Relaxed structures: I-42d AgAlS2(110) on Fm-3m SrS(100)

4 cells of AgAlS2(110) on 9 of SrS(100), with [1-1-1] along [011]; the film is strained by +3.1% and −4.5% in the plane and +1.3% along its normal. The learned potential PET-MAD placed the film on the substrate, for up to three pairs of terminations. DFT then relaxed up to 6 Å on each side of the interface, with the rest of the substrate held and the rest of the film rigid, and the same atoms of each slab alone.

The interface (36 Ag, 36 Al, 126 S and 54 Sr atoms), relaxed in r2SCAN+rVV10:
252
Lattice="-12.7808 0 0 -4.2603 -12.7808 0 0 0 48" pbc="T T F"
S -17.038 -12.777 6.644
S -12.777 -12.777 6.644
S -8.517 -12.777 6.644
S -12.777 -8.517 6.644
S -8.517 -8.517 6.644
S -4.257 -8.517 6.644
S -12.777 -4.257 6.644
S -8.517 -4.257 6.644
S -4.257 -4.257 6.644
Sr -14.907 -10.648 6.69
Sr -10.647 -10.648 6.69
Sr -6.387 -10.648 6.69
Sr -14.907 -6.388 6.69
Sr -10.647 -6.388 6.69
Sr -6.387 -6.388 6.69
Sr -10.647 -2.128 6.69
Sr -6.387 -2.128 6.69
Sr -2.126 -2.128 6.69
Sr -17.036 -12.777 9.631
Sr -12.776 -12.777 9.631
Sr -8.516 -12.777 9.631
S -14.908 -10.646 9.647
S -10.648 -10.646 9.647
S -6.387 -10.646 9.647
Sr -12.776 -8.517 9.631
Sr -8.516 -8.517 9.631
Sr -4.255 -8.517 9.631
S -14.908 -6.386 9.647
S -10.648 -6.386 9.647
S -6.387 -6.386 9.647
Sr -12.776 -4.256 9.631
Sr -8.516 -4.256 9.631
Sr -4.255 -4.256 9.631
S -10.648 -2.126 9.647
S -6.387 -2.126 9.647
S -2.127 -2.126 9.647
Sr -14.911 -10.651 12.653
Sr -10.651 -10.651 12.653
Sr -6.39 -10.651 12.653
S -12.781 -8.521 12.653
S -8.521 -8.521 12.653
S -4.26 -8.521 12.653
Sr -10.651 -6.39 12.653
Sr -6.39 -6.39 12.653
Sr -2.13 -6.39 12.653
S -12.781 -4.26 12.653
S -8.521 -4.26 12.653
S -4.26 -4.26 12.653
Sr -10.651 -2.13 12.653
Sr -6.39 -2.13 12.653
Sr -2.13 -2.13 12.653
S -8.521 0 12.653
S -4.26 0 12.653
S 0 0 12.653
S -14.911 -10.651 15.666
S -10.651 -10.651 15.666
S -6.39 -10.651 15.666
Sr -12.781 -8.521 15.666
Sr -8.521 -8.521 15.666
Sr -4.26 -8.521 15.666
S -10.651 -6.39 15.666
S -6.39 -6.39 15.666
S -2.13 -6.39 15.666
Sr -12.781 -4.26 15.666
Sr -8.521 -4.26 15.666
Sr -4.26 -4.26 15.666
S -10.651 -2.13 15.666
S -6.39 -2.13 15.666
S -2.13 -2.13 15.666
Sr -8.521 0 15.666
Sr -4.26 0 15.666
Sr 0 0 15.666
Sr -10.653 -10.66 18.647
S -12.768 -8.513 18.643
Sr -10.662 -6.392 18.632
Sr -2.157 -6.37 18.62
S -12.745 -4.289 18.635
S -4.264 -0.028 18.604
S -4.257 -12.757 18.698
Sr -14.93 -10.633 18.668
Sr -6.391 -10.637 18.687
S -8.542 -8.486 18.699
S -4.272 -8.532 18.697
Sr -6.376 -6.381 18.718
S -4.308 -4.215 18.733
Sr -2.121 -2.156 18.664
Sr -10.648 -2.143 18.658
Sr -6.414 -2.121 18.682
S -8.539 0 18.702
S -8.519 -4.285 18.782
S -14.809 -6.352 21.428
Sr -8.475 -12.76 21.534
S -10.63 -10.693 21.509
S -10.606 -2.248 21.512
Sr -12.831 -8.599 21.594
S -6.395 -6.358 21.648
S -2.103 -2.158 21.562
Sr -12.917 -12.711 21.747
S -6.416 -10.668 21.709
S -14.978 -10.557 21.705
Sr -8.499 -8.563 21.719
Sr -12.829 -4.2 21.66
Sr -12.756 -0.07 21.697
Sr -4.241 -8.415 21.8
Sr -8.517 -4.28 21.873
Sr -4.187 -4.332 21.868
S -6.494 -1.909 22.023
S -10.908 -6.476 22.242
Ag -7.372 -11.02 24.189
Ag -14.337 -10.297 24.215
S -3.16 -6.767 24.319
Al -5.949 -1.491 24.259
S -3.91 -0.686 24.327
S -10.651 -0.118 24.276
Al -10.835 -7.405 24.365
S -8.639 -7.452 24.525
S -11.838 -9.486 24.578
S -6.174 -3.712 24.721
S -12.67 -3.333 24.72
S -5.23 -9.616 24.82
Ag -2.002 -4.684 24.97
Ag -8.266 -5.157 25.212
Al -12.163 -1.237 25.295
Al -4.792 -7.56 25.475
S -7.161 -0.224 25.833
Al -10.965 -10.779 26.229
S -12.043 -6.555 26.156
Ag -14.48 -7.523 26.282
Ag -9.571 -1.09 26.328
S -8.731 -10.396 26.533
Al -11.813 -4.376 26.539
S -0.827 -0.127 26.513
Al -4.483 -10.72 26.628
S -9.671 -3.647 26.666
Ag -3.4 -1.107 26.68
S -15.122 -10.036 26.76
Al -5.479 -4.327 26.752
S -6.056 -6.504 26.89
S -3.345 -3.658 26.852
Ag -8.704 -7.931 26.991
Ag -6.241 -0.909 28.161
S -11.846 -10.204 28.281
S -12.877 -3.677 28.406
Al -7.757 -10.734 28.548
S -5.593 -10.062 28.467
Ag -11.492 -7.674 28.471
S -6.579 -3.455 28.508
Al -14.017 -10.725 28.589
Al -8.673 -4.263 28.611
Ag -12.421 -1.138 28.563
S -2.442 -6.601 28.704
Al -2.243 -4.347 28.659
S -10.043 -0.19 28.749
Ag -4.751 -7.648 28.775
S -9.114 -6.473 28.893
S -3.855 -0.145 28.904
S -14.863 -9.764 30.461
S -8.473 -9.764 30.461
S -9.538 -3.373 30.461
S -3.147 -3.373 30.461
Al -14.565 -7.532 30.642
Al -8.174 -7.532 30.642
Al -9.24 -1.142 30.642
Al -2.849 -1.142 30.642
Ag -10.849 -10.742 30.66
Ag -4.458 -10.742 30.66
Ag -11.914 -4.352 30.66
Ag -5.524 -4.352 30.66
S -12.42 -6.866 30.82
S -6.03 -6.866 30.82
S -7.095 -0.476 30.82
S -0.704 -0.476 30.82
S -9.226 -6.861 32.514
S -2.835 -6.861 32.514
S -10.291 -0.471 32.514
S -3.9 -0.471 32.514
Ag -14.04 -10.738 32.674
Ag -7.649 -10.738 32.674
Al -11.37 -7.533 32.695
Al -4.98 -7.533 32.695
Ag -8.714 -4.347 32.674
Ag -2.324 -4.347 32.674
Al -12.435 -1.142 32.695
Al -6.045 -1.142 32.695
S -11.663 -9.763 32.876
S -5.273 -9.763 32.876
S -12.729 -3.373 32.876
S -6.338 -3.373 32.876
S -12.2 -6.569 34.55
S -5.81 -6.569 34.55
S -6.875 -0.178 34.55
S -0.485 -0.178 34.55
Al -10.837 -10.728 34.731
Al -4.447 -10.728 34.731
Ag -14.577 -7.547 34.749
Ag -8.186 -7.547 34.749
Al -11.902 -4.337 34.731
Al -5.512 -4.337 34.731
Ag -9.251 -1.157 34.749
Ag -2.861 -1.157 34.749
S -15.083 -10.062 34.909
S -8.692 -10.062 34.909
S -9.758 -3.671 34.909
S -3.367 -3.671 34.909
S -11.866 -10.095 36.645
S -5.476 -10.095 36.645
S -12.931 -3.705 36.645
S -6.541 -3.705 36.645
Ag -11.352 -7.572 36.725
Ag -4.962 -7.572 36.725
Ag -12.417 -1.181 36.725
Ag -6.027 -1.181 36.725
Al -14.028 -10.737 36.769
Al -7.638 -10.737 36.769
Al -8.703 -4.347 36.769
Al -2.312 -4.347 36.769
S -8.985 -6.574 36.965
S -2.595 -6.574 36.965
S -10.05 -0.183 36.965
S -3.66 -0.183 36.965
S -14.912 -9.752 38.585
S -8.521 -9.752 38.585
S -9.586 -3.361 38.585
S -3.196 -3.361 38.585
Al -14.531 -7.53 38.839
Al -8.14 -7.53 38.839
Al -9.205 -1.139 38.839
Al -2.815 -1.139 38.839
S -12.387 -6.818 38.958
S -5.996 -6.818 38.958
S -7.061 -0.427 38.958
S -0.671 -0.427 38.958
Ag -10.955 -10.554 39.071
Ag -4.564 -10.554 39.071
Ag -12.02 -4.163 39.071
Ag -5.63 -4.163 39.071
Ag -13.619 -10.917 40.426
Ag -7.229 -10.917 40.426
Al -11.12 -7.975 40.375
Al -4.73 -7.975 40.375
Ag -8.294 -4.526 40.426
Ag -1.904 -4.526 40.426
Al -12.185 -1.585 40.375
Al -5.795 -1.585 40.375
S -9.181 -6.944 40.729
S -2.79 -6.944 40.729
S -10.246 -0.554 40.729
S -3.856 -0.554 40.729
S -11.625 -9.795 41.38
S -5.235 -9.795 41.38
S -12.691 -3.405 41.38
S -6.3 -3.405 41.38

The strained slab of I-42d AgAlS2(110) alone (36 Ag, 36 Al and 72 S atoms), relaxed in r2SCAN+rVV10:
144
Lattice="-12.7808 0 0 -4.2603 -12.7808 0 0 0 30.72" pbc="T T F"
S -9.209 -6.945 6.659
S -2.818 -6.945 6.66
S -10.274 -0.555 6.659
S -3.884 -0.555 6.659
S -11.62 -9.81 7.334
S -5.23 -9.81 7.334
S -12.685 -3.419 7.334
S -6.295 -3.42 7.333
Ag -13.847 -11.169 7.609
Ag -7.457 -11.169 7.609
Ag -8.522 -4.779 7.609
Ag -2.131 -4.778 7.609
Al -10.935 -7.721 7.677
Al -4.545 -7.721 7.677
Al -12 -1.33 7.677
Al -5.61 -1.33 7.677
Ag -14.778 -7.436 9.001
Ag -8.387 -7.436 9.001
Ag -9.452 -1.046 9.001
Ag -3.062 -1.046 9.001
S -12.256 -6.603 9.078
S -5.866 -6.603 9.078
S -6.931 -0.212 9.078
S -0.54 -0.212 9.078
Al -10.842 -10.752 9.207
Al -4.451 -10.753 9.208
Al -11.907 -4.362 9.208
Al -5.517 -4.362 9.207
S -15.112 -10.001 9.449
S -8.722 -10.002 9.449
S -9.787 -3.611 9.449
S -3.397 -3.611 9.45
S -11.89 -10.077 11.096
S -5.5 -10.077 11.096
S -12.955 -3.686 11.096
S -6.565 -3.686 11.096
Al -14.036 -10.72 11.29
Al -7.646 -10.72 11.29
Ag -11.352 -7.568 11.29
Ag -4.962 -7.568 11.29
Al -8.711 -4.33 11.29
Al -2.321 -4.33 11.29
Ag -12.417 -1.178 11.29
Ag -6.027 -1.178 11.29
S -8.971 -6.574 11.419
S -2.58 -6.574 11.419
S -10.036 -0.184 11.419
S -3.645 -0.184 11.419
S -14.871 -9.756 13.136
S -8.48 -9.756 13.136
S -9.546 -3.365 13.136
S -3.155 -3.365 13.136
Ag -10.857 -10.734 13.334
Ag -4.466 -10.734 13.334
Al -14.572 -7.524 13.317
Al -8.182 -7.524 13.317
Ag -11.922 -4.344 13.334
Ag -5.531 -4.344 13.334
Al -9.247 -1.134 13.317
Al -2.857 -1.134 13.317
S -12.428 -6.858 13.495
S -6.037 -6.858 13.495
S -7.103 -0.468 13.495
S -0.712 -0.468 13.495
S -9.233 -6.853 15.189
S -2.843 -6.853 15.189
S -10.298 -0.463 15.189
S -3.908 -0.463 15.189
Ag -14.047 -10.729 15.349
Ag -7.657 -10.729 15.349
Ag -8.722 -4.339 15.349
Ag -2.332 -4.339 15.349
Al -11.378 -7.525 15.37
Al -4.987 -7.525 15.37
Al -12.443 -1.134 15.37
Al -6.053 -1.134 15.37
S -11.671 -9.755 15.55
S -5.281 -9.755 15.55
S -12.736 -3.365 15.55
S -6.346 -3.365 15.55
S -12.208 -6.56 17.225
S -5.818 -6.56 17.225
S -6.883 -0.17 17.225
S -0.492 -0.17 17.225
Al -10.845 -10.72 17.406
Al -4.454 -10.72 17.406
Ag -14.584 -7.539 17.423
Ag -8.194 -7.539 17.423
Al -11.91 -4.329 17.406
Al -5.519 -4.329 17.406
Ag -9.259 -1.149 17.423
Ag -2.869 -1.149 17.423
S -15.091 -10.053 17.584
S -8.7 -10.053 17.584
S -9.765 -3.663 17.584
S -3.375 -3.663 17.584
S -11.874 -10.087 19.319
S -5.483 -10.087 19.319
S -12.939 -3.697 19.319
S -6.548 -3.697 19.319
Al -14.036 -10.729 19.444
Al -7.645 -10.729 19.444
Ag -11.36 -7.564 19.4
Ag -4.97 -7.564 19.4
Al -8.71 -4.338 19.444
Al -2.32 -4.338 19.444
Ag -12.425 -1.173 19.4
Ag -6.035 -1.173 19.4
S -8.993 -6.565 19.64
S -2.603 -6.565 19.64
S -10.058 -0.175 19.64
S -3.668 -0.175 19.64
S -14.919 -9.744 21.259
S -8.529 -9.744 21.259
S -9.594 -3.353 21.259
S -3.204 -3.353 21.259
Al -14.538 -7.522 21.513
Al -8.148 -7.522 21.513
Al -9.213 -1.131 21.513
Al -2.822 -1.131 21.513
S -12.394 -6.81 21.632
S -6.004 -6.81 21.632
S -7.069 -0.419 21.632
S -0.679 -0.419 21.632
Ag -10.963 -10.546 21.745
Ag -4.572 -10.546 21.745
Ag -12.028 -4.155 21.745
Ag -5.637 -4.155 21.745
Al -11.128 -7.967 23.049
Al -4.737 -7.967 23.049
Al -12.193 -1.577 23.049
Al -5.802 -1.577 23.049
Ag -13.627 -10.909 23.101
Ag -7.237 -10.909 23.101
Ag -8.302 -4.518 23.101
Ag -1.911 -4.518 23.101
S -9.188 -6.936 23.403
S -2.798 -6.936 23.403
S -10.254 -0.546 23.403
S -3.863 -0.546 23.403
S -11.633 -9.787 24.055
S -5.243 -9.787 24.055
S -12.698 -3.396 24.055
S -6.308 -3.396 24.055
